Relaxed crystal structures

CsEuBr2Cl (Pnma), relaxed in r2SCAN+rVV10:
{"group": "Pnma", "cell": {"a": 8.34, "b": 10.964, "c": 8.174}, "sites": [["Cs", "4c", 0.0566, 0.25, 0.5041], ["Eu", "4a", 0, 0, 0], ["Cl", "4c", 0.478, 0.25, 0.5793], ["Br", "8d", 0.2119, 0.5429, 0.7105]]}

CsPbBr2Cl (Pnma), relaxed in PBEsol:
{"group": "Pnma", "cell": {"a": 8.392, "b": 11.039, "c": 8.059}, "sites": [["Cs", "4c", 0.0678, 0.25, 0.4997], ["Pb", "4a", 0, 0, 0], ["Cl", "4c", 0.4752, 0.25, 0.5826], ["Br", "8d", 0.2074, 0.5434, 0.7041]]}

CsEuCl3 (Pnma), relaxed in r2SCAN+rVV10:
{"group": "Pnma", "cell": {"a": 7.882, "b": 11.131, "c": 7.754}, "sites": [["Cs", "4c", 0.0451, 0.25, 0.4892], ["Eu", "4a", 0, 0, 0], ["Cl", "4c", 0.4917, 0.25, 0.5617], ["Cl", "8d", 0.207, 0.532, 0.7057]]}

CsSrI2Cl (Pnma), relaxed in r2SCAN+rVV10:
{"group": "Pnma", "cell": {"a": 9.067, "b": 10.995, "c": 8.767}, "sites": [["Cs", "4c", 0.0706, 0.25, 0.5239], ["Sr", "4a", 0, 0, 0], ["Cl", "4c", 0.468, 0.25, 0.5875], ["I", "8d", 0.2094, 0.5533, 0.707]]}
